Relaxed structures: Pnma CoB(210) on P6422 TaSi2(10-10)

3 cells of CoB(210) on 3 of TaSi2(10-10), with [1-20] along [1-21-3]; the film is strained by +2.6% and −1.2% in the plane and +0.0% along its normal. The learned potential PET-MAD placed the film on the substrate, for up to three pairs of terminations. DFT then relaxed up to 6 Å on each side of the interface, with the rest of the substrate held and the rest of the film rigid, and the same atoms of each slab alone.

The interface (72 B, 72 Co, 54 Si and 27 Ta atoms), relaxed in r2SCAN+rVV10:
225
Lattice="4.7672 6.5525 0 -9.5344 6.5525 0 0 0 38.4" pbc="T T F"
Si -3.395 2.404 7.639
Si 1.372 2.404 7.639
Si -6.132 6.343 7.643
Si -1.365 6.343 7.643
Si 3.402 6.343 7.643
Si -3.395 8.957 7.639
Si -4.768 4.369 8.066
Si -0.001 4.369 8.066
Si -4.768 10.921 8.066
Ta -1.13 2.18 8.797
Ta -8.403 6.559 8.793
Ta -3.635 6.559 8.793
Ta 1.132 6.559 8.793
Ta -5.897 8.733 8.797
Ta -1.13 8.733 8.797
Si -2.383 4.37 9.418
Si 2.384 4.37 9.418
Si -2.383 10.922 9.418
Si 1.273 2.169 10.223
Si -6.037 6.571 10.224
Si -1.269 6.571 10.224
Si 3.498 6.571 10.224
Si -3.494 8.721 10.223
Si 1.273 8.721 10.223
Ta -4.77 4.369 10.842
Ta -0.003 4.369 10.842
Ta -4.77 10.921 10.842
Si -1.238 2.205 11.498
Si -8.296 6.534 11.495
Si -3.529 6.534 11.495
Si 1.238 6.534 11.495
Si -6.005 8.757 11.498
Si -1.238 8.757 11.498
Si -2.385 4.369 12.111
Si 2.382 4.369 12.111
Si -2.385 10.922 12.111
Ta 1.192 2.184 12.876
Ta -5.959 6.553 12.876
Ta -1.192 6.553 12.876
Ta 3.575 6.553 12.876
Ta -3.575 8.737 12.876
Ta 1.192 8.737 12.876
Si -4.774 4.37 13.63
Si -0.006 4.364 13.61
Si -4.772 10.914 13.624
Si -1.134 2.176 14.288
Si -8.403 6.565 14.309
Si -3.644 6.569 14.338
Si 1.131 6.56 14.285
Si -5.916 8.716 14.333
Si -1.146 8.725 14.307
Ta -2.399 4.366 14.922
Ta 2.373 4.366 14.917
Ta -2.393 10.916 14.928
Si -1.155 6.538 15.626
Si 3.639 6.539 15.589
Si 1.109 8.759 15.61
Si 1.142 2.193 15.662
Si -5.92 6.537 15.651
Si -3.643 8.743 15.65
Si -0.024 4.358 16.15
Si -4.773 4.383 16.202
Si -4.785 10.906 16.19
Ta -1.244 2.203 16.931
Ta 1.196 6.528 16.928
Ta -8.369 6.514 16.971
Ta -1.21 8.739 17.012
Ta -3.588 6.563 17.083
Ta -5.953 8.709 17.066
Si 2.417 4.418 17.766
Si -2.391 4.352 17.891
Si -2.387 10.94 17.915
Si 3.504 6.602 18.402
Si -0.986 6.599 18.5
Si 1.061 8.555 18.52
Si -3.651 8.727 18.52
Si -5.932 6.625 18.693
Si 0.573 1.785 18.756
Ta 0.041 4.31 18.826
Ta -4.8 4.266 18.875
Ta -4.783 10.983 18.886
Co 2.306 3.213 19.81
B -1.855 3.74 20.418
Co -6.97 4.902 20.512
B 3.005 5.281 20.464
B -4.98 5.947 20.483
B -0.228 7.6 20.504
B -3.443 9.702 20.453
Co -0.562 0.469 20.552
Co -3.732 7.648 20.649
B -8.179 8.024 20.593
Co -3.733 2.685 20.663
Co -0.565 5.64 20.703
Co -6.291 7.439 20.949
Co 0.019 2.953 21.003
B 1.348 4.712 21.001
Co -3.113 5.205 21.036
Co 1.655 6.819 21.017
Co -1.562 9.068 21.001
B -1.876 2.01 21.077
B -5.065 9.141 21.079
B -5.049 4.23 21.162
B -8.217 6.363 21.167
B -1.927 7.025 21.167
Co -4.689 11.2 21.229
B 1.543 3.435 22.346
B -1.648 5.652 22.432
B -4.821 7.831 22.386
B 1.588 8.354 22.424
B -1.633 10.577 22.387
Co -1.955 3.55 22.548
Co 2.77 5.139 22.514
Co -0.353 7.38 22.55
B -4.794 12.752 22.475
Co -5.14 5.775 22.551
Co -8.302 7.933 22.587
Co -3.548 9.514 22.576
Co 0.25 4.925 22.946
Co -6.125 9.309 22.914
Co -1.319 1.121 22.969
Co -4.527 3.314 22.99
Co -7.688 5.491 22.985
Co -2.94 7.113 22.999
B -0.077 2.875 23.132
B -3.257 5.04 23.113
B 1.525 6.654 23.103
B -6.429 7.245 23.124
B -1.668 8.866 23.106
B -4.851 11.043 23.203
B 0.157 1.535 24.37
B -3.021 3.712 24.355
B -6.198 5.901 24.359
B 0.175 6.435 24.35
B -3.003 8.627 24.37
B -6.205 10.8 24.357
Co 1.429 3.274 24.497
Co -1.754 5.445 24.506
Co -4.94 7.642 24.507
Co 1.433 8.178 24.502
Co -1.753 10.367 24.506
Co -4.922 12.567 24.537
Co -1.157 3.011 24.92
Co -4.335 5.195 24.92
Co 2.057 5.742 24.922
Co -7.513 7.379 24.92
Co -1.121 7.926 24.922
Co -4.299 10.11 24.922
B 0.108 4.761 25.071
B -3.071 6.945 25.071
B 3.325 7.485 25.073
B -6.249 9.129 25.071
B 0.147 9.669 25.073
B -3.031 11.854 25.073
B -1.219 4.516 26.309
B 3.517 6.157 26.307
B -4.397 6.7 26.309
B 0.339 8.342 26.307
B -7.575 8.884 26.309
B -2.839 10.526 26.307
Co 0.012 1.349 26.461
Co -3.166 3.533 26.461
Co -6.344 5.717 26.461
Co 0.049 6.263 26.461
Co -3.129 8.447 26.461
Co -6.307 10.632 26.461
Co 0.665 3.838 26.885
Co -2.513 6.022 26.885
Co 2.235 7.66 26.879
Co -5.691 8.207 26.885
Co -0.943 9.844 26.879
Co -4.122 12.028 26.879
B -1.28 2.842 27.013
B -4.458 5.027 27.013
B 1.928 5.565 27.015
B -7.636 7.211 27.013
B -1.25 7.749 27.015
B -4.428 9.934 27.015
B -2.606 2.625 28.277
B 2.163 4.253 28.276
B -5.785 4.809 28.277
B -1.015 6.438 28.276
B -8.963 6.994 28.277
B -4.193 8.622 28.276
Co -1.356 4.356 28.378
Co 3.428 5.981 28.375
Co -4.534 6.54 28.378
Co 0.249 8.165 28.375
Co -7.712 8.724 28.378
Co -2.929 10.349 28.375
Co -0.711 1.953 28.812
Co -3.89 4.137 28.812
Co 0.875 5.76 28.799
Co -7.068 6.321 28.812
Co -2.303 7.945 28.799
Co -5.481 10.129 28.799
B 0.549 3.647 28.97
B -2.629 5.831 28.97
B 2.101 7.481 28.966
B -5.808 8.015 28.97
B -1.077 9.665 28.966
B -4.255 11.85 28.966
Co -2.711 2.478 30.323
Co 2.071 4.1 30.318
Co -5.889 4.662 30.323
Co -1.107 6.284 30.318
Co -9.067 6.846 30.323
Co -4.285 8.468 30.318
B 0.805 2.345 30.367
B -2.373 4.529 30.367
B -5.551 6.713 30.367
B 0.773 7.283 30.357
B -2.405 9.467 30.357
B -5.583 11.652 30.357
Co -0.469 3.844 30.639
Co -3.647 6.028 30.639
Co 2.648 6.618 30.644
Co -6.825 8.212 30.639
Co -0.53 8.802 30.644
Co -3.708 10.986 30.644
B -0.882 1.759 30.842
B -4.06 3.943 30.842
B 0.762 5.537 30.841
B -7.238 6.127 30.842
B -2.416 7.721 30.841
B -5.594 9.906 30.841

The strained slab of Pnma CoB(210) alone (72 B and 72 Co atoms), relaxed in r2SCAN+rVV10:
144
Lattice="4.7672 6.5525 0 -9.5344 6.5525 0 0 0 24" pbc="T T F"
B -1.956 3.729 6.862
B 2.866 5.331 6.862
B -5.135 5.913 6.862
B -0.312 7.515 6.862
B -8.313 8.097 6.862
B -3.491 9.7 6.862
Co -0.647 0.48 7.024
Co -3.826 2.665 7.024
Co -7.004 4.849 7.024
Co -0.717 5.446 7.03
Co -3.896 7.63 7.03
Co -7.074 9.815 7.03
B 1.182 4.746 7.348
B -1.996 6.93 7.348
B -5.174 9.114 7.348
B -1.962 1.992 7.356
Co -0.085 2.989 7.359
B -5.141 4.176 7.356
Co -3.263 5.173 7.359
B -8.319 6.361 7.356
Co 1.518 6.79 7.355
Co -6.441 7.357 7.359
Co -1.66 8.974 7.355
Co -4.839 11.158 7.355
B 1.439 3.422 8.716
B -1.739 5.607 8.716
B -4.917 7.791 8.716
B 1.456 8.34 8.716
B -1.722 10.524 8.716
B -4.901 12.708 8.716
Co -2.086 3.519 8.889
Co 2.707 5.118 8.876
Co -5.264 5.704 8.889
Co -0.471 7.303 8.876
Co -8.443 7.888 8.889
Co -3.649 9.487 8.876
Co -1.459 1.097 9.292
Co -4.637 3.281 9.292
Co 0.159 4.896 9.29
Co -7.815 5.465 9.292
Co -3.019 7.08 9.29
Co -6.197 9.264 9.29
B -0.198 2.832 9.424
B -3.376 5.016 9.424
B 1.417 6.628 9.419
B -6.554 7.2 9.424
B -1.762 8.813 9.419
B -4.94 10.997 9.419
B 0.042 1.496 10.677
B -3.136 3.68 10.677
B -6.314 5.865 10.677
B 0.071 6.403 10.679
B -3.107 8.587 10.679
B -6.285 10.771 10.679
Co 1.313 3.229 10.813
Co -1.865 5.413 10.813
Co -5.043 7.597 10.813
Co 1.324 8.147 10.815
Co -1.854 10.331 10.815
Co -5.032 12.515 10.815
Co -1.264 2.974 11.23
Co -4.442 5.159 11.23
Co 1.95 5.706 11.232
Co -7.62 7.343 11.23
Co -1.228 7.89 11.232
Co -4.406 10.074 11.232
B 0 4.724 11.382
B -3.178 6.909 11.382
B 3.218 7.449 11.383
B -6.356 9.093 11.382
B 0.04 9.633 11.383
B -3.138 11.817 11.383
B -1.326 4.479 12.62
B 3.41 6.121 12.618
B -4.505 6.663 12.62
B 0.232 8.305 12.618
B -7.683 8.848 12.62
B -2.946 10.489 12.618
Co -0.096 1.312 12.772
Co -3.274 3.497 12.772
Co -6.452 5.681 12.772
Co -0.058 6.227 12.772
Co -3.237 8.411 12.772
Co -6.415 10.595 12.772
Co 0.557 3.802 13.195
Co -2.621 5.986 13.195
Co 2.127 7.624 13.19
Co -5.799 8.17 13.195
Co -1.051 9.808 13.19
Co -4.229 11.992 13.19
B -1.387 2.806 13.324
B -4.566 4.99 13.324
B 1.82 5.529 13.325
B -7.744 7.175 13.324
B -1.358 7.713 13.325
B -4.536 9.897 13.325
B -2.714 2.589 14.588
B 2.056 4.217 14.586
B -5.892 4.773 14.588
B -1.122 6.401 14.586
B -9.07 6.957 14.588
B -4.301 8.585 14.586
Co -1.463 4.32 14.689
Co 3.32 5.944 14.686
Co -4.641 6.504 14.689
Co 0.142 8.129 14.686
Co -7.82 8.688 14.689
Co -3.036 10.313 14.686
Co -0.819 1.916 15.123
Co -3.997 4.101 15.123
Co 0.768 5.724 15.11
Co -7.175 6.285 15.123
Co -2.41 7.908 15.11
Co -5.588 10.092 15.11
B 0.441 3.611 15.28
B -2.737 5.795 15.28
B 1.994 7.445 15.277
B -5.915 7.979 15.28
B -1.184 9.629 15.277
B -4.362 11.813 15.277
Co -2.818 2.441 16.633
Co 1.964 4.063 16.629
Co -5.997 4.625 16.633
Co -1.214 6.247 16.629
Co -9.175 6.81 16.633
Co -4.392 8.431 16.629
B 0.698 2.309 16.678
B -2.481 4.493 16.678
B -5.659 6.677 16.678
B 0.665 7.247 16.667
B -2.513 9.431 16.667
B -5.691 11.615 16.667
Co -0.576 3.807 16.95
Co -3.754 5.991 16.95
Co -6.933 8.176 16.95
Co 2.541 6.582 16.955
Co -0.637 8.766 16.955
Co -3.815 10.95 16.955
B -0.989 1.722 17.153
B -4.167 3.906 17.153
B 0.655 5.501 17.151
B -7.345 6.091 17.153
B -2.524 7.685 17.151
B -5.702 9.869 17.151

The interface (72 B, 72 Co, 54 Si and 27 Ta atoms), relaxed in r2SCAN+rVV10:
225
Lattice="4.7672 6.5525 0 -9.5344 6.5525 0 0 0 36" pbc="T T F"
Ta -2.383 4.369 6.575
Ta 2.384 4.369 6.575
Ta -2.383 10.921 6.575
Si 1.293 2.124 6.887
Si -6.05 6.613 6.883
Si -1.283 6.613 6.883
Si 3.484 6.613 6.883
Si -3.474 8.677 6.887
Si 1.293 8.677 6.887
Si -4.766 4.371 7.527
Si 0.001 4.371 7.527
Si -4.766 10.923 7.527
Ta -1.201 2.202 8.341
Ta -8.334 6.541 8.335
Ta -3.567 6.541 8.335
Ta 1.2 6.541 8.335
Ta -5.968 8.754 8.341
Ta -1.201 8.754 8.341
Si -2.383 4.37 9.163
Si 2.384 4.37 9.163
Si -2.383 10.923 9.163
Si 1.231 2.187 9.71
Si -5.997 6.548 9.705
Si -1.23 6.548 9.705
Si 3.538 6.548 9.705
Si -3.537 8.74 9.71
Si 1.231 8.74 9.71
Ta -4.767 4.366 10.417
Ta 0 4.366 10.417
Ta -4.767 10.918 10.417
Si -1.251 2.18 11.042
Si -8.283 6.556 11.038
Si -3.516 6.556 11.038
Si 1.251 6.556 11.038
Si -6.018 8.733 11.042
Si -1.251 8.733 11.042
Si -2.384 4.368 11.685
Si 2.384 4.368 11.685
Si -2.384 10.921 11.685
Ta 1.192 2.184 12.439
Ta -5.959 6.553 12.439
Ta -1.192 6.553 12.439
Ta 3.575 6.553 12.439
Ta -3.575 8.737 12.439
Ta 1.192 8.737 12.439
Si -4.767 4.367 13.207
Si -0.005 4.362 13.219
Si -4.773 10.919 13.207
Si -3.613 6.543 13.82
Si 1.155 6.541 13.844
Si -5.914 8.743 13.821
Si -1.15 8.745 13.841
Si -1.152 2.185 13.869
Si -8.387 6.547 13.859
Ta -2.39 4.369 14.515
Ta 2.375 4.361 14.521
Ta -2.386 10.92 14.488
Si -5.871 6.545 15.106
Si -1.096 6.557 15.138
Si -3.645 8.738 15.099
Si 1.104 2.172 15.167
Si 3.656 6.54 15.181
Si 1.094 8.751 15.174
Si -4.795 4.394 15.836
Si -4.745 10.896 15.812
Si -0.025 4.36 15.865
Ta -3.47 6.559 16.484
Ta -6.039 8.737 16.491
Ta -8.213 6.491 16.646
Ta 1.27 6.554 16.602
Ta -1.318 8.766 16.623
Ta -1.289 2.152 16.684
Si -2.418 4.353 17.428
Si 2.279 4.338 17.535
Si 1.096 2.283 17.742
Si -5.662 6.419 17.664
Si -0.993 6.39 17.713
Si -3.836 8.914 17.683
Si -2.374 10.886 17.735
Si 3.815 6.239 17.837
Si 0.968 8.928 17.86
B 1.054 5.73 19.025
B -2.111 7.893 18.98
B -0.503 1.944 19.107
Co 2.346 7.483 19.145
B -3.709 4.13 19.206
B -5.247 10.07 19.178
Co -2.455 5.796 19.268
B -6.911 6.287 19.282
Co -5.558 8.081 19.308
Co -0.812 9.665 19.255
Co -3.974 11.835 19.255
Co 0.853 3.736 19.413
Co 3.024 5.035 19.648
Co -1.741 3.415 19.663
Co -0.183 7.255 19.678
Co -8.135 7.764 19.716
Co -4.975 5.616 19.757
B -3.665 7.33 19.838
Co -3.365 9.414 19.76
B -0.518 5.169 19.851
B 4.265 6.814 19.889
B 1.096 8.994 19.945
B -6.845 9.54 19.888
B -2.096 11.153 19.916
B -0.272 3.863 21.114
B -3.432 6.05 21.121
B 2.912 6.592 21.088
B -6.616 8.22 21.127
B -0.274 8.773 21.115
B -3.446 10.97 21.138
Co 1.032 5.612 21.231
Co -2.163 7.771 21.242
Co -0.577 1.794 21.258
Co -3.746 3.983 21.272
Co -6.944 6.16 21.308
Co -5.336 9.968 21.282
Co 1.626 3.165 21.693
Co -1.561 5.346 21.66
Co -4.731 7.53 21.659
Co 1.634 8.071 21.658
Co -1.55 10.261 21.672
Co -4.738 12.452 21.669
B -1.871 3.275 21.818
B 2.897 4.912 21.828
B -0.286 7.081 21.808
B -5.055 5.471 21.854
B -8.236 7.656 21.853
B -3.454 9.27 21.86
B -1.641 1.947 23.058
B -4.823 4.127 23.067
B 1.546 4.685 23.057
B -8.005 6.319 23.076
B -1.628 6.86 23.051
B -4.807 9.041 23.068
Co -0.378 3.687 23.207
Co -3.549 5.872 23.211
Co 2.809 6.426 23.207
Co -6.725 8.06 23.218
Co -0.366 8.602 23.206
Co -3.541 10.8 23.222
Co 0.224 1.248 23.624
Co -2.954 3.432 23.624
Co -6.132 5.617 23.624
Co 0.259 6.164 23.625
Co -2.919 8.348 23.625
Co -6.097 10.532 23.625
B 1.488 2.998 23.775
B -1.69 5.182 23.775
B -4.868 7.367 23.775
B 1.527 7.907 23.777
B -1.651 10.091 23.777
B -4.829 12.275 23.777
B 0.161 2.753 25.013
B -3.017 4.937 25.013
B 1.719 6.579 25.011
B -6.195 7.121 25.013
B -1.459 8.763 25.011
B -4.637 10.947 25.011
Co -1.786 1.77 25.165
Co -4.964 3.955 25.165
Co 1.429 4.501 25.165
Co -8.142 6.139 25.165
Co -1.749 6.685 25.165
Co -4.927 8.869 25.165
Co -1.133 4.26 25.589
Co 3.615 5.897 25.583
Co -4.311 6.444 25.589
Co 0.437 8.082 25.583
Co -7.489 8.628 25.589
Co -2.741 10.266 25.583
B 0.1 1.08 25.717
B -3.078 3.264 25.717
B -6.256 5.448 25.717
B 0.13 5.987 25.719
B -3.048 8.171 25.719
B -6.226 10.355 25.719
B -1.226 0.863 26.981
B -4.404 3.047 26.981
B 0.365 4.675 26.98
B -7.582 5.231 26.981
B -2.813 6.859 26.98
B -5.991 9.043 26.98
Co 0.024 2.593 27.082
Co -3.154 4.778 27.082
Co 1.63 6.402 27.079
Co -6.332 6.962 27.082
Co -1.548 8.587 27.079
Co -4.726 10.771 27.079
Co -2.509 2.374 27.516
Co 2.256 3.998 27.503
Co -5.687 4.559 27.516
Co -0.922 6.182 27.503
Co -8.865 6.743 27.516
Co -4.101 8.366 27.503
B -1.249 4.069 27.674
B 3.482 5.719 27.67
B -4.427 6.253 27.674
B 0.304 7.903 27.67
B -7.605 8.437 27.674
B -2.874 10.087 27.67
Co 0.273 4.521 29.022
Co -2.905 6.705 29.022
Co 3.437 7.268 29.027
Co -6.083 8.889 29.022
Co 0.258 9.452 29.027
Co -2.92 11.636 29.027
B -0.993 2.767 29.071
B -4.171 4.951 29.071
B 2.153 5.521 29.061
B -7.349 7.135 29.071
B -1.025 7.705 29.061
B -4.203 9.889 29.061
Co 0.911 2.081 29.343
Co -2.267 4.265 29.343
Co -5.445 6.449 29.343
Co 0.851 7.04 29.348
Co -2.328 9.224 29.348
Co -5.506 11.408 29.348
B -2.679 2.18 29.546
B 2.142 3.775 29.545
B -5.858 4.364 29.546
B -1.036 5.959 29.545
B -9.036 6.549 29.546
B -4.214 8.143 29.545
